Relaxed point defects in ZrN2Zn2O (P63mc)

Each is one defect in a periodic cell, named by the atoms that it adds and removes. Nearby atoms may have rearranged, and its site needn't be the most stable one. Unless it was free, the lattice is the bulk crystal's, which may come from another functional.

One O vacancy (N36O17Zn36Zr18, charge +2), loosely relaxed in r2SCAN:
107
Lattice="9.7971 0 0 4.8986 8.4846 0 0 0 15.8045" pbc="T T T"
Zr 3.3 0.017 0.016
Zr 6.548 0.018 0.011
Zr 4.92 2.852 0.034
Zr 3.288 5.675 0.034
Zr 6.555 5.675 0.032
Zr 9.821 5.688 0.018
Zr 1.675 2.862 0.078
Zr 8.163 2.859 0.082
Zr 4.915 8.481 0.083
N 3.27 1.88 0.983
N 6.536 1.882 0.983
N 9.803 1.892 0.984
N 4.903 4.72 0.983
N 8.177 4.724 0.984
N 11.425 4.725 0.985
N 9.804 7.548 0.971
N 6.543 7.551 0.98
N 13.058 7.55 0.983
Zn 3.276 1.892 2.963
Zn 6.545 1.893 2.963
Zn 9.808 1.893 2.963
Zn 4.91 4.721 2.96
Zn 8.177 4.722 2.962
Zn 11.44 4.721 2.963
Zn 6.545 7.55 2.96
Zn 9.813 7.552 2.953
Zn 13.074 7.55 2.962
O 8.178 6.608 3.647
O 1.641 0.949 3.655
O 4.909 0.95 3.651
O 8.174 0.949 3.657
O 3.274 3.777 3.656
O 6.542 3.778 3.656
O 9.806 3.776 3.655
O 4.909 6.607 3.654
O 11.439 6.606 3.651
Zn 1.629 0.95 5.569
Zn 4.902 0.968 5.563
Zn 8.172 0.95 5.572
Zn 3.274 3.778 5.573
Zn 6.53 3.778 5.574
Zn 9.799 3.766 5.569
Zn 4.902 6.598 5.571
Zn 8.154 6.595 5.559
Zn 11.448 6.594 5.563
N 3.271 1.895 6.526
N 6.54 1.896 6.528
N 9.805 1.895 6.537
N 4.905 4.723 6.532
N 8.171 4.722 6.524
N 11.437 4.72 6.524
N 6.538 7.549 6.523
N 9.803 7.551 6.513
N 13.072 7.551 6.527
Zr 4.875 2.813 7.922
Zr 8.135 2.815 7.911
Zr 11.418 2.815 7.91
Zr 6.508 5.636 7.921
Zr 9.778 5.649 7.864
Zr 13.039 5.634 7.921
Zr 8.153 8.462 7.865
Zr 11.394 8.458 7.869
Zr 14.677 8.459 7.91
N 1.632 0.938 8.881
N 4.894 0.932 8.879
N 8.156 0.937 8.882
N 3.256 3.765 8.886
N 6.53 3.765 8.884
N 9.792 3.773 8.879
N 4.892 6.601 8.882
N 8.169 6.602 8.875
N 11.418 6.601 8.879
Zn 1.975 0.72 10.729
Zn 7.794 0.725 10.729
Zn 9.777 4.176 10.728
Zn 4.881 0.933 10.841
Zn 3.266 3.77 10.844
Zn 6.497 3.767 10.844
Zn 4.879 6.567 10.842
Zn 8.149 6.589 10.837
Zn 11.413 6.588 10.84
O 3.258 1.886 11.574
O 6.509 1.885 11.573
O 4.885 4.704 11.569
O 8.133 4.707 11.573
O 11.428 4.706 11.574
O 6.51 7.515 11.573
O 9.783 7.533 11.551
O 13.053 7.518 11.574
Zn 3.264 1.894 13.51
Zn 6.522 1.897 13.507
Zn 4.895 4.712 13.496
Zn 8.147 4.709 13.508
Zn 11.437 4.708 13.509
Zn 6.518 7.527 13.508
Zn 9.791 7.537 13.481
Zn 13.068 7.527 13.508
Zn 9.791 1.882 13.672
N 1.609 0.939 14.385
N 4.89 0.93 14.424
N 8.167 0.941 14.381
N 9.786 3.748 14.384
N 3.257 3.763 14.438
N 6.521 3.762 14.438
N 4.889 6.589 14.44
N 8.156 6.593 14.422
N 11.418 6.593 14.425

One N vacancy (N35O18Zn36Zr18, charge +3), loosely relaxed in r2SCAN:
107
Lattice="9.7971 0 0 4.8986 8.4846 0 0 0 15.8045" pbc="T T T"
Zr 3.275 0.01 0.066
Zr 6.554 0.017 0.065
Zr 4.916 2.822 0.128
Zr 6.563 5.677 0.13
Zr 9.809 5.669 0.066
Zr 13.058 5.685 0.129
N 3.212 1.915 0.972
N 6.591 1.913 0.979
N 8.173 4.646 0.973
N 4.898 4.717 1.016
N 11.427 4.653 0.973
N 9.8 7.547 1
N 6.474 7.585 0.973
N 13.117 7.586 0.978
Zn 3.293 1.91 2.971
Zn 6.523 1.91 2.978
Zn 4.909 4.723 3.028
Zn 8.147 4.722 2.972
Zn 11.464 4.727 2.97
Zn 6.529 7.53 2.972
Zn 9.805 7.548 3.001
Zn 13.076 7.531 2.977
O 1.666 0.937 3.631
O 8.149 0.939 3.636
O 4.905 0.954 3.642
Zn 9.807 1.896 3.568
O 9.806 3.809 3.63
O 8.163 6.601 3.638
O 11.443 6.603 3.641
O 3.271 3.775 3.653
O 6.541 3.773 3.658
O 4.903 6.612 3.657
Zn 1.697 0.913 5.605
Zn 4.902 0.944 5.583
Zn 8.111 0.915 5.61
Zn 3.273 3.776 5.59
Zn 6.53 3.776 5.595
Zn 9.801 3.847 5.605
Zn 4.9 6.599 5.594
Zn 8.168 6.604 5.58
Zn 11.431 6.605 5.583
N 9.809 1.898 6.426
N 3.281 1.895 6.509
N 6.532 1.895 6.514
N 4.905 4.722 6.518
N 8.168 4.73 6.511
N 11.443 4.729 6.507
N 6.543 7.544 6.511
N 9.804 7.55 6.51
N 13.067 7.544 6.516
Zr 4.871 2.807 7.916
Zr 8.134 2.816 7.905
Zr 11.418 2.816 7.898
Zr 6.509 5.636 7.914
Zr 9.778 5.641 7.921
Zr 13.036 5.629 7.916
Zr 8.148 8.464 7.92
Zr 11.396 8.46 7.922
Zr 14.676 8.456 7.906
N 1.623 0.945 8.847
N 8.164 0.941 8.847
N 9.794 3.758 8.846
N 4.892 0.938 8.875
N 3.257 3.762 8.876
N 6.528 3.763 8.873
N 4.891 6.597 8.873
N 8.161 6.595 8.869
N 11.425 6.594 8.874
Zn 1.618 0.938 10.798
Zn 4.884 0.924 10.82
Zn 8.156 0.938 10.8
Zn 3.258 3.766 10.83
Zn 6.518 3.765 10.828
Zn 9.786 3.76 10.797
Zn 4.888 6.589 10.828
Zn 8.166 6.599 10.814
Zn 11.408 6.595 10.819
O 3.252 1.875 11.548
O 6.523 1.875 11.547
O 9.788 1.88 11.524
O 8.16 4.71 11.543
O 11.414 4.707 11.547
O 6.528 7.54 11.544
O 13.05 7.539 11.547
O 4.891 4.708 11.594
O 9.789 7.536 11.587
Zn 3.321 1.813 13.428
Zn 6.459 1.814 13.427
Zn 9.798 1.888 13.41
Zn 8.203 4.812 13.422
Zn 11.391 4.801 13.427
Zn 6.636 7.528 13.423
Zn 12.961 7.518 13.427
Zn 4.895 4.713 13.487
Zn 9.797 7.543 13.494
N 3.261 3.771 14.441
N 6.532 3.774 14.449
N 4.889 0.947 14.469
N 1.6 0.955 14.451
N 8.176 0.951 14.451
N 9.79 3.734 14.45
N 4.901 6.6 14.455
N 8.156 6.594 14.465
N 11.428 6.59 14.467
Zr 1.797 2.928 15.593
Zr 8.014 2.924 15.585
Zr 4.903 8.318 15.583

One N vacancy (N35O18Zn36Zr18, charge +1), relaxed in r2SCAN:
107
Lattice="9.7971 0 0 4.8986 8.4846 0 0 0 15.8045" pbc="T T T"
Zr 0.025 0.018 0.014
Zr 3.291 0.019 0.014
Zr 6.556 0.018 0.015
Zr 1.658 2.847 0.012
Zr 4.923 2.845 0.014
Zr 8.189 2.847 0.014
Zr 3.289 5.676 0.014
Zr 6.557 5.676 0.014
Zr 9.822 5.675 0.013
N 3.272 1.887 0.975
N 6.539 1.888 0.976
N 9.805 1.889 0.975
N 4.905 4.716 0.969
N 8.172 4.717 0.976
N 11.436 4.716 0.974
N 6.539 7.545 0.976
N 9.804 7.544 0.975
N 13.07 7.545 0.975
Zn 3.278 1.891 2.941
Zn 6.55 1.894 2.943
Zn 9.811 1.892 2.94
Zn 4.913 4.721 2.934
Zn 8.183 4.722 2.942
Zn 11.442 4.72 2.941
Zn 6.549 7.552 2.943
Zn 9.815 7.551 2.94
Zn 13.08 7.552 2.943
O 3.279 3.777 3.649
O 1.643 0.947 3.674
O 8.179 0.949 3.67
O 4.911 0.951 3.656
O 6.545 3.781 3.651
O 9.808 3.775 3.674
O 4.914 6.604 3.651
O 8.178 6.605 3.664
O 11.445 6.604 3.657
Zn 4.903 0.937 5.566
Zn 1.584 0.998 5.589
Zn 8.221 0.977 5.589
Zn 9.817 3.691 5.589
Zn 3.266 3.769 5.558
Zn 6.54 3.764 5.558
Zn 4.899 6.606 5.558
Zn 8.179 6.604 5.57
Zn 11.429 6.603 5.566
N 3.252 1.889 6.519
N 6.563 1.89 6.515
N 4.91 4.72 6.524
N 8.176 4.689 6.547
N 11.428 4.695 6.523
N 9.806 7.545 6.524
N 6.517 7.561 6.547
N 13.085 7.565 6.521
Zr 4.892 2.812 7.891
Zr 6.53 5.648 7.886
Zr 9.784 5.637 7.919
Zr 13.049 5.647 7.891
Zr 8.148 8.47 7.919
Zr 11.417 8.471 7.923
Zr 1.698 2.86 7.995
Zr 8.081 2.86 7.991
Zr 4.89 8.388 7.988
N 4.898 0.95 8.868
N 8.182 0.95 8.859
N 1.613 0.951 8.857
N 9.797 3.742 8.856
N 3.28 3.772 8.895
N 6.505 3.768 8.9
N 4.889 6.571 8.899
N 8.158 6.59 8.869
N 11.439 6.59 8.869
Zn 1.617 0.935 10.859
Zn 4.886 0.932 10.857
Zn 8.154 0.935 10.857
Zn 3.26 3.764 10.889
Zn 6.516 3.76 10.892
Zn 9.785 3.757 10.859
Zn 4.885 6.588 10.89
Zn 8.153 6.59 10.86
Zn 11.416 6.59 10.858
O 3.253 1.875 11.545
O 6.522 1.872 11.548
O 9.786 1.877 11.549
O 8.158 4.705 11.545
O 11.417 4.703 11.544
O 6.523 7.537 11.544
O 9.786 7.533 11.545
O 13.05 7.536 11.547
O 4.89 4.706 11.558
Zn 3.262 1.876 13.479
Zn 6.53 1.875 13.481
Zn 9.794 1.879 13.48
Zn 4.897 4.708 13.491
Zn 8.165 4.709 13.479
Zn 11.424 4.709 13.479
Zn 6.531 7.538 13.479
Zn 9.795 7.536 13.477
Zn 13.058 7.538 13.48
N 1.625 0.931 14.416
N 4.891 0.931 14.416
N 8.157 0.931 14.418
N 3.257 3.759 14.414
N 6.526 3.759 14.415
N 9.79 3.76 14.416
N 4.892 6.59 14.415
N 8.157 6.588 14.415
N 11.423 6.588 14.416

One N vacancy (N35O18Zn36Zr18, charge -1), loosely relaxed in r2SCAN:
107
Lattice="9.7971 0 0 4.8986 8.4846 0 0 0 15.8045" pbc="T T T"
Zr 0.032 0.022 0.024
Zr 3.29 0.02 0.025
Zr 6.556 0.019 0.024
Zr 1.662 2.849 0.026
Zr 4.924 2.846 0.03
Zr 8.194 2.852 0.025
Zr 3.291 5.676 0.027
Zr 6.559 5.677 0.026
Zr 9.822 5.676 0.024
N 3.271 1.886 0.989
N 6.543 1.888 0.984
N 9.805 1.89 0.988
N 4.908 4.718 0.981
N 8.173 4.719 0.985
N 11.435 4.717 0.987
N 6.54 7.545 0.986
N 9.806 7.546 0.979
N 13.073 7.548 0.981
Zn 3.266 1.882 2.976
Zn 6.568 1.903 2.967
Zn 9.832 1.908 2.97
Zn 4.919 4.725 2.962
Zn 8.199 4.73 2.97
Zn 11.43 4.719 2.974
Zn 6.558 7.56 2.969
Zn 9.832 7.563 2.958
Zn 13.099 7.562 2.963
O 4.925 0.964 3.641
O 3.281 3.78 3.635
O 6.554 3.79 3.648
O 8.195 6.62 3.637
O 11.462 6.616 3.64
O 1.645 0.939 3.692
O 8.194 0.956 3.665
O 9.806 3.788 3.697
O 4.924 6.605 3.656
Zn 4.917 0.971 5.573
Zn 8.363 1.007 5.608
Zn 3.263 3.772 5.562
Zn 6.553 3.78 5.58
Zn 4.916 6.602 5.592
Zn 8.189 6.629 5.566
Zn 11.464 6.625 5.57
Zn 1.425 0.947 5.65
Zn 9.744 3.623 5.662
N 3.264 1.883 6.47
N 6.606 1.888 6.489
N 4.9 4.702 6.508
N 8.136 4.807 6.515
N 11.464 4.772 6.482
N 6.579 7.483 6.53
N 9.833 7.572 6.492
N 13.099 7.566 6.527
Zr 11.374 2.798 7.832
Zr 4.851 2.808 7.909
Zr 8.09 2.864 7.933
Zr 6.528 5.633 7.898
Zr 9.766 5.627 7.869
Zr 13.011 5.603 7.911
Zr 8.126 8.457 7.883
Zr 11.423 8.474 7.883
Zr 4.885 8.364 7.985
N 4.903 0.93 8.849
N 8.2 0.958 8.834
N 1.623 0.932 8.867
N 3.225 3.723 8.867
N 6.481 3.749 8.894
N 9.788 3.768 8.867
N 4.879 6.527 8.915
N 8.178 6.601 8.874
N 11.422 6.605 8.859
Zn 1.625 0.932 10.827
Zn 4.888 0.931 10.813
Zn 8.165 0.943 10.808
Zn 3.238 3.75 10.833
Zn 9.784 3.766 10.826
Zn 8.151 6.589 10.835
Zn 11.413 6.592 10.823
Zn 6.504 3.756 10.854
Zn 4.875 6.579 10.866
O 3.261 1.87 11.56
O 6.527 1.865 11.556
O 9.791 1.88 11.561
O 4.87 4.69 11.569
O 8.144 4.701 11.562
O 11.419 4.71 11.56
O 6.515 7.528 11.564
O 9.788 7.537 11.558
O 13.044 7.546 11.558
Zn 3.265 1.878 13.479
Zn 6.531 1.878 13.477
Zn 9.796 1.881 13.478
Zn 4.893 4.703 13.489
Zn 8.162 4.71 13.481
Zn 11.427 4.711 13.479
Zn 6.531 7.536 13.482
Zn 9.796 7.538 13.477
Zn 13.059 7.54 13.478
N 1.627 0.933 14.431
N 4.893 0.934 14.433
N 8.16 0.934 14.434
N 3.256 3.758 14.434
N 6.525 3.759 14.433
N 9.792 3.761 14.431
N 4.891 6.588 14.431
N 8.16 6.59 14.431
N 11.425 6.589 14.431

One N vacancy (N35O18Zn36Zr18, charge +2, atomic moments summing to 0.4 μB), loosely relaxed in r2SCAN:
107
Lattice="9.7971 0 0 4.8986 8.4846 0 0 0 15.8045" pbc="T T T"
Zr 3.28 0.016 0.054
Zr 6.555 0.02 0.054
Zr 4.922 2.825 0.096
Zr 6.56 5.677 0.1
Zr 9.812 5.669 0.053
Zr 13.064 5.687 0.099
N 3.227 1.909 0.975
N 6.58 1.904 0.983
N 4.898 4.716 1.003
N 8.17 4.665 0.978
N 11.429 4.673 0.977
N 9.799 7.544 0.991
N 6.489 7.575 0.977
N 13.102 7.578 0.984
Zn 3.29 1.905 2.967
Zn 6.535 1.902 2.974
Zn 4.909 4.723 3.003
Zn 8.157 4.718 2.97
Zn 11.458 4.727 2.968
Zn 6.53 7.539 2.97
Zn 9.805 7.548 2.984
Zn 13.077 7.543 2.975
Zn 9.814 1.9 3.117
O 1.644 0.952 3.624
O 4.908 0.951 3.646
O 8.182 0.956 3.629
O 9.808 3.782 3.625
O 8.164 6.602 3.642
O 11.442 6.606 3.646
O 3.273 3.776 3.654
O 6.539 3.774 3.658
O 4.903 6.609 3.657
Zn 1.648 0.94 5.581
Zn 4.902 0.948 5.582
Zn 8.159 0.942 5.587
Zn 3.27 3.775 5.588
Zn 6.532 3.774 5.592
Zn 9.799 3.79 5.582
Zn 4.9 6.602 5.591
Zn 8.165 6.602 5.579
Zn 11.434 6.604 5.583
N 3.273 1.894 6.508
N 6.54 1.894 6.513
N 9.808 1.897 6.486
N 4.905 4.723 6.521
N 8.172 4.723 6.51
N 11.437 4.723 6.507
N 6.539 7.552 6.51
N 9.803 7.55 6.509
N 13.07 7.552 6.514
Zr 4.87 2.806 7.917
Zr 8.146 2.808 7.912
Zr 11.407 2.809 7.908
Zr 6.509 5.637 7.915
Zr 9.778 5.636 7.91
Zr 13.033 5.63 7.916
Zr 8.143 8.467 7.91
Zr 11.401 8.463 7.912
Zr 14.675 8.469 7.912
N 1.628 0.941 8.864
N 4.892 0.938 8.872
N 8.157 0.938 8.865
N 3.258 3.764 8.879
N 6.527 3.764 8.875
N 9.793 3.767 8.864
N 4.89 6.597 8.874
N 8.162 6.596 8.866
N 11.423 6.596 8.872
Zn 1.622 0.937 10.821
Zn 4.886 0.929 10.827
Zn 8.153 0.936 10.823
Zn 3.257 3.765 10.839
Zn 6.517 3.764 10.837
Zn 9.787 3.764 10.82
Zn 4.885 6.59 10.837
Zn 8.162 6.597 10.82
Zn 11.413 6.594 10.826
O 9.788 1.88 11.539
O 3.257 1.877 11.56
O 6.521 1.877 11.56
O 4.891 4.709 11.591
O 8.156 4.712 11.554
O 11.419 4.71 11.559
O 6.526 7.536 11.555
O 9.788 7.536 11.575
O 13.051 7.537 11.561
Zn 9.794 1.885 13.438
Zn 8.19 4.777 13.449
Zn 6.598 7.533 13.45
Zn 3.298 1.83 13.455
Zn 6.486 1.832 13.456
Zn 4.892 4.711 13.495
Zn 11.398 4.77 13.454
Zn 9.794 7.54 13.487
Zn 12.993 7.532 13.457
N 1.608 0.948 14.446
N 8.166 0.944 14.446
N 9.789 3.744 14.443
N 4.889 0.939 14.462
N 3.248 3.759 14.462
N 6.54 3.758 14.458
N 4.892 6.614 14.461
N 8.155 6.593 14.459
N 11.423 6.59 14.462
Zr 1.735 2.896 15.672
Zr 8.074 2.898 15.663
Zr 4.907 8.381 15.663

One Zn vacancy (N36O18Zn35Zr18, charge -2), loosely relaxed in r2SCAN:
107
Lattice="9.7971 0 0 4.8986 8.4846 0 0 0 15.8045" pbc="T T T"
Zr 4.918 2.832 0.003
Zr 6.559 5.68 0.008
Zr 13.072 5.682 0.004
Zr 3.265 0.025 0.068
Zr 6.559 0.022 0.084
Zr 9.813 5.653 0.064
N 9.799 1.888 0.928
N 3.265 1.919 0.974
N 6.534 1.918 0.98
N 4.9 4.716 0.954
N 8.144 4.701 0.973
N 11.456 4.7 0.972
N 6.509 7.534 0.975
N 9.797 7.543 1.026
N 13.091 7.531 0.98
Zn 3.277 1.899 2.921
Zn 6.549 1.902 2.928
Zn 9.814 1.896 2.882
Zn 4.906 4.718 2.909
Zn 8.167 4.714 2.92
Zn 11.446 4.717 2.919
Zn 6.533 7.545 2.922
Zn 13.085 7.55 2.928
Zn 9.807 7.548 2.969
O 1.638 0.951 3.656
O 4.91 0.958 3.672
O 8.184 0.955 3.659
O 3.278 3.779 3.665
O 6.533 3.782 3.667
O 9.806 3.773 3.656
O 4.908 6.595 3.666
O 8.164 6.599 3.672
O 11.448 6.601 3.672
Zn 1.634 0.947 5.574
Zn 4.901 0.949 5.586
Zn 8.17 0.947 5.576
Zn 3.269 3.773 5.581
Zn 6.534 3.774 5.583
Zn 9.8 3.771 5.575
Zn 4.902 6.601 5.582
Zn 8.165 6.6 5.585
Zn 11.435 6.6 5.585
N 3.274 1.896 6.53
N 6.54 1.895 6.53
N 9.806 1.894 6.53
N 4.907 4.722 6.534
N 8.172 4.72 6.53
N 11.44 4.721 6.53
N 13.073 7.55 6.528
N 6.538 7.55 6.529
N 9.806 7.55 6.525
Zr 4.876 2.806 7.931
Zr 8.144 2.804 7.937
Zr 11.402 2.804 7.935
Zr 6.508 5.634 7.932
Zr 9.773 5.631 7.931
Zr 13.039 5.635 7.931
Zr 8.137 8.464 7.931
Zr 11.41 8.465 7.931
Zr 14.672 8.467 7.936
N 1.633 0.933 8.88
N 4.893 0.938 8.883
N 8.152 0.933 8.879
N 3.261 3.766 8.885
N 6.525 3.766 8.887
N 9.792 3.772 8.881
N 4.894 6.593 8.887
N 8.158 6.593 8.884
N 11.425 6.593 8.883
Zn 4.883 0.932 10.87
Zn 1.564 0.969 10.907
Zn 8.203 0.962 10.906
Zn 9.786 3.696 10.908
Zn 3.239 3.756 10.875
Zn 6.529 3.76 10.878
Zn 4.889 6.6 10.878
Zn 8.159 6.596 10.872
Zn 11.412 6.59 10.871
O 3.26 1.871 11.549
O 9.781 1.874 11.485
O 4.885 4.705 11.536
O 8.159 4.717 11.549
O 11.414 4.715 11.549
O 6.532 7.534 11.549
O 6.512 1.873 11.55
O 9.788 7.537 11.571
O 13.042 7.528 11.55
Zn 3.238 1.842 13.484
Zn 6.556 1.839 13.487
Zn 4.893 4.71 13.476
Zn 8.202 4.707 13.483
Zn 11.38 4.711 13.484
Zn 9.796 7.541 13.526
Zn 6.546 7.579 13.483
Zn 13.035 7.584 13.487
N 4.891 0.938 14.428
N 3.253 3.761 14.372
N 6.525 3.761 14.377
N 4.889 6.595 14.379
N 8.154 6.591 14.431
N 11.424 6.591 14.429
N 1.713 0.888 14.508
N 8.073 0.887 14.512
N 9.79 3.865 14.508
Zr 9.817 0.063 15.672
Zr 8.223 2.824 15.674
Zr 11.413 2.826 15.676

One Zr vacancy (N36O18Zn36Zr17, charge -4), relaxed in r2SCAN:
107
Lattice="9.7971 0 0 4.8986 8.4846 0 0 0 15.8045" pbc="T T T"
Zr 9.818 5.675 0.03
N 8.164 4.717 0.933
N 11.445 4.712 0.929
N 9.8 7.561 0.928
N 3.279 1.899 0.956
N 6.524 1.899 0.955
N 9.804 2.084 1.041
N 4.902 4.704 0.956
N 12.894 7.449 1.046
N 6.705 7.455 1.043
Zn 3.27 1.891 2.884
Zn 6.55 1.896 2.883
Zn 9.807 1.881 2.912
Zn 4.914 4.727 2.884
Zn 8.193 4.733 2.863
Zn 11.429 4.728 2.861
Zn 9.807 7.54 2.86
Zn 6.531 7.558 2.914
Zn 13.089 7.559 2.915
O 4.909 0.949 3.666
O 1.644 0.952 3.694
O 8.169 0.953 3.694
O 3.274 3.78 3.667
O 6.547 3.782 3.668
O 9.808 3.801 3.693
O 4.908 6.601 3.694
O 8.194 6.598 3.693
O 11.418 6.595 3.69
Zn 1.638 0.948 5.589
Zn 4.902 0.939 5.567
Zn 8.167 0.948 5.589
Zn 3.263 3.778 5.568
Zn 6.543 3.779 5.569
Zn 9.803 3.791 5.583
Zn 4.903 6.602 5.589
Zn 8.183 6.597 5.582
Zn 11.421 6.596 5.58
N 3.274 1.894 6.538
N 6.541 1.895 6.538
N 4.908 4.724 6.539
N 9.806 1.898 6.552
N 8.176 4.725 6.56
N 11.438 4.725 6.56
N 6.543 7.55 6.551
N 9.807 7.55 6.559
N 13.07 7.551 6.551
Zr 4.878 2.808 7.915
Zr 8.144 2.807 7.942
Zr 11.405 2.806 7.943
Zr 6.51 5.64 7.941
Zr 13.041 5.641 7.942
Zr 8.139 8.462 7.943
Zr 11.411 8.462 7.942
Zr 9.774 5.637 7.968
Zr 14.674 8.464 7.953
N 1.627 0.938 8.899
N 4.894 0.941 8.87
N 8.16 0.939 8.898
N 3.263 3.766 8.87
N 6.526 3.767 8.872
N 9.793 3.762 8.91
N 4.895 6.595 8.898
N 8.156 6.597 8.911
N 11.431 6.598 8.911
Zn 1.605 0.926 10.922
Zn 4.877 0.922 10.868
Zn 8.152 0.931 10.918
Zn 9.777 3.745 10.935
Zn 3.238 3.762 10.868
Zn 6.524 3.767 10.871
Zn 4.884 6.594 10.917
Zn 8.133 6.593 10.935
Zn 11.433 6.6 10.937
O 3.26 1.882 11.471
O 6.5 1.884 11.471
O 4.882 4.688 11.472
O 8.146 4.703 11.546
O 11.416 4.704 11.541
O 9.783 7.535 11.542
O 9.78 1.868 11.568
O 6.508 7.535 11.568
O 13.061 7.54 11.568
Zn 3.293 1.902 13.445
Zn 6.498 1.9 13.444
Zn 4.894 4.679 13.444
Zn 8.137 4.699 13.526
Zn 11.446 4.698 13.523
Zn 9.79 7.565 13.524
Zn 9.796 1.715 13.591
Zn 6.385 7.627 13.59
Zn 13.202 7.623 13.586
N 1.735 1.002 14.302
N 4.894 0.958 14.349
N 8.053 1.002 14.303
N 3.278 3.759 14.347
N 6.502 3.754 14.341
N 4.895 6.473 14.304
N 9.787 3.75 14.371
N 8.142 6.598 14.376
N 11.433 6.599 14.378
Zr 4.916 2.845 15.724
Zr 3.184 0.007 15.802
Zr 6.64 0.006 15.801
Zr 8.242 2.773 15.8
Zr 11.386 2.767 15.8
Zr 6.512 5.76 15.803
Zr 13.115 5.757 15.802

One Zr vacancy (N36O18Zn36Zr17, charge -3, atomic moments summing to 0.8 μB), loosely relaxed in r2SCAN:
107
Lattice="9.7971 0 0 4.8986 8.4846 0 0 0 15.8045" pbc="T T T"
Zr 8.236 2.767 0.012
Zr 11.378 2.774 0.033
Zr 9.816 5.679 0.033
Zr 6.509 5.761 0.01
Zr 13.116 5.769 0.017
Zr 8.084 8.475 0.032
Zr 11.55 8.483 0.019
N 8.16 4.714 0.929
N 11.445 4.716 0.931
N 9.804 7.562 0.931
N 3.281 1.896 0.96
N 6.521 1.894 0.962
N 9.802 2.069 1.041
N 4.898 4.706 0.961
N 6.693 7.459 1.045
N 12.9 7.451 1.057
Zn 3.268 1.888 2.901
Zn 6.546 1.893 2.903
Zn 9.808 1.879 2.924
Zn 4.91 4.724 2.903
Zn 8.19 4.731 2.875
Zn 11.43 4.728 2.877
Zn 9.809 7.539 2.878
Zn 6.53 7.558 2.927
Zn 13.092 7.561 2.937
O 4.906 0.947 3.662
O 1.643 0.952 3.689
O 8.168 0.955 3.69
O 3.27 3.779 3.661
O 6.546 3.782 3.663
O 9.807 3.799 3.682
O 4.909 6.598 3.69
O 8.192 6.597 3.682
O 11.421 6.596 3.683
Zn 1.638 0.948 5.589
Zn 4.902 0.94 5.569
Zn 8.167 0.949 5.59
Zn 3.263 3.778 5.569
Zn 6.543 3.78 5.57
Zn 9.802 3.791 5.578
Zn 4.903 6.602 5.59
Zn 8.182 6.597 5.578
Zn 11.421 6.596 5.58
N 3.273 1.894 6.533
N 6.54 1.896 6.536
N 9.807 1.9 6.545
N 4.907 4.723 6.535
N 11.437 4.725 6.549
N 9.806 7.549 6.548
N 6.544 7.55 6.545
N 13.07 7.55 6.548
N 8.177 4.726 6.552
Zr 4.872 2.808 7.914
Zr 8.147 2.811 7.936
Zr 11.405 2.813 7.937
Zr 6.513 5.639 7.935
Zr 13.035 5.634 7.937
Zr 8.144 8.461 7.937
Zr 11.403 8.459 7.937
Zr 14.676 8.467 7.944
Zr 9.778 5.638 7.962
N 1.63 0.94 8.889
N 4.893 0.942 8.873
N 8.158 0.939 8.887
N 3.262 3.765 8.873
N 6.525 3.766 8.868
N 9.793 3.765 8.909
N 4.893 6.595 8.887
N 8.157 6.596 8.908
N 11.431 6.598 8.909
Zn 1.607 0.928 10.895
Zn 4.88 0.923 10.861
Zn 8.157 0.933 10.894
Zn 9.78 3.747 10.922
Zn 3.239 3.764 10.861
Zn 6.527 3.767 10.856
Zn 4.887 6.596 10.893
Zn 8.136 6.596 10.92
Zn 11.437 6.603 10.92
O 3.259 1.882 11.486
O 6.505 1.885 11.48
O 4.886 4.69 11.48
O 11.418 4.708 11.549
O 9.786 7.534 11.548
O 9.784 1.867 11.573
O 8.148 4.704 11.551
O 6.51 7.539 11.572
O 13.066 7.543 11.57
Zn 3.31 1.912 13.441
Zn 6.498 1.906 13.437
Zn 4.9 4.679 13.437
Zn 8.138 4.7 13.515
Zn 11.439 4.706 13.516
Zn 9.794 7.556 13.515
Zn 9.796 1.736 13.575
Zn 6.4 7.617 13.573
Zn 13.196 7.619 13.573
N 1.736 1.001 14.299
N 4.885 0.956 14.341
N 8.049 0.998 14.295
N 3.271 3.75 14.342
N 4.889 6.47 14.297
N 6.494 3.747 14.35
N 9.784 3.745 14.381
N 8.136 6.599 14.381
N 11.433 6.6 14.391
Zr 4.924 2.849 15.772
